Relaxed surfaces of BaHfS3 (Pnma)

Miller indices refer to the conventional cell with roughly a = 7.1 Å, b = 9.9 Å, c = 7.0 Å. A slab's termination, or an adsorbate's site, needn't be the most stable one. Unless it was free, the lattice is the bulk crystal's, which may come from another functional.

A (100) slab (8 Ba, 8 Hf and 24 S atoms), relaxed in r2SCAN+rVV10:
40
Lattice="6.9862 0 0 0 9.9257 0 0 0 29.3423" pbc="T T F"
S 4.886 5.097 8.022
S 4.886 9.791 8.022
S 0.452 7.444 9.209
S 6.975 2.481 9.311
Ba 3.726 2.481 9.359
Hf 6.718 5.044 9.463
Hf 6.718 9.845 9.463
Ba 3.586 7.444 9.687
S 2.041 0.217 10.817
S 2.041 4.746 10.817
S 5.534 5.227 11.523
S 5.534 9.661 11.523
Ba 0.122 2.481 12.56
Hf 3.34 0.006 12.881
S 3.919 2.481 12.891
Hf 3.34 4.957 12.881
S 3.147 7.444 12.922
Ba 6.961 7.444 13.259
S 1.444 0.294 14.4
S 1.444 4.669 14.4
S 4.937 5.257 14.943
S 4.937 9.632 14.943
Ba 3.468 2.481 16.083
S 6.641 2.481 16.421
Hf 6.833 4.968 16.461
S 0.426 7.444 16.452
Hf 6.833 9.92 16.461
Ba 3.615 7.444 16.783
S 2.041 0.264 17.82
S 2.041 4.698 17.82
S 5.534 5.18 18.525
S 5.534 9.708 18.525
Ba 0.092 2.481 19.656
Hf 3.224 0.081 19.88
Hf 3.224 4.882 19.88
Ba 0.233 7.444 19.983
S 3.482 7.444 20.031
S 3.945 2.481 20.133
S 1.393 0.134 21.321
S 1.393 4.829 21.321

A (100) slab with CO added as an adsorbate (8 Ba, 1 C, 8 Hf, 1 O and 24 S atoms), relaxed in r2SCAN+rVV10 with the first 20 atoms held:
42
Lattice="6.9862 0 0 0 9.9257 0 0 0 29.3423" pbc="T T F"
S 4.886 5.097 6.772
S 4.886 9.791 6.772
S 0.452 7.444 7.959
Ba 3.726 2.481 8.109
S 6.975 2.481 8.061
Hf 6.718 5.044 8.213
Hf 6.718 9.845 8.213
Ba 3.586 7.444 8.437
S 2.041 0.217 9.567
S 2.041 4.746 9.567
S 5.534 5.227 10.273
S 5.534 9.661 10.273
Ba 0.122 2.481 11.31
Hf 3.34 0.006 11.631
S 3.919 2.481 11.641
Hf 3.34 4.957 11.631
S 3.147 7.444 11.672
Ba 6.961 7.444 12.009
S 1.444 0.294 13.15
S 1.444 4.669 13.15
S 4.948 5.257 13.689
S 4.926 9.625 13.697
Ba 3.457 2.502 14.834
Hf 6.824 0.001 15.201
S 6.631 2.48 15.16
Hf 6.855 4.964 15.224
S 0.418 7.449 15.209
Ba 3.605 7.42 15.527
S 2.036 0.269 16.572
S 2.024 4.698 16.595
S 5.514 5.161 17.272
S 5.523 9.723 17.27
Ba 0.098 2.476 18.381
Hf 3.212 0.076 18.636
Hf 3.252 4.884 18.716
Ba 0.238 7.446 18.651
S 3.484 7.46 18.779
S 3.94 2.463 18.918
S 1.371 0.122 20.068
S 1.36 4.84 20.108
C 4.361 5.052 20.82
O 4.742 5.122 21.878

A (100) slab with CO added as an adsorbate (8 Ba, 1 C, 8 Hf, 1 O and 24 S atoms), relaxed in r2SCAN+rVV10 with the first 20 atoms held:
42
Lattice="6.9862 0 0 0 9.9257 0 0 0 29.3423" pbc="T T F"
S 4.886 5.097 6.772
S 4.886 9.791 6.772
S 0.452 7.444 7.959
Ba 3.726 2.481 8.109
S 6.975 2.481 8.061
Hf 6.718 5.044 8.213
Hf 6.718 9.845 8.213
Ba 3.586 7.444 8.437
S 2.041 0.217 9.567
S 2.041 4.746 9.567
S 5.534 5.227 10.273
S 5.534 9.661 10.273
Ba 0.122 2.481 11.31
Hf 3.34 0.006 11.631
S 3.919 2.481 11.641
Hf 3.34 4.957 11.631
S 3.147 7.444 11.672
Ba 6.961 7.444 12.009
S 1.444 0.294 13.15
S 1.444 4.669 13.15
S 4.934 5.257 13.695
S 4.934 9.632 13.695
Ba 3.469 2.482 14.839
S 6.642 2.481 15.17
Hf 6.833 4.968 15.21
S 0.426 7.444 15.191
Hf 6.833 9.921 15.21
Ba 3.615 7.444 15.536
S 2.039 0.264 16.578
S 2.039 4.699 16.578
S 5.532 5.172 17.272
S 5.532 9.716 17.272
Ba 0.098 2.482 18.409
Hf 3.23 0.079 18.634
Hf 3.228 4.884 18.635
Ba 0.229 7.443 18.722
S 3.494 7.444 18.783
S 3.951 2.481 18.891
S 1.406 0.135 20.087
S 1.404 4.829 20.086
C 6.449 7.575 21.717
O 6.358 7.658 22.833
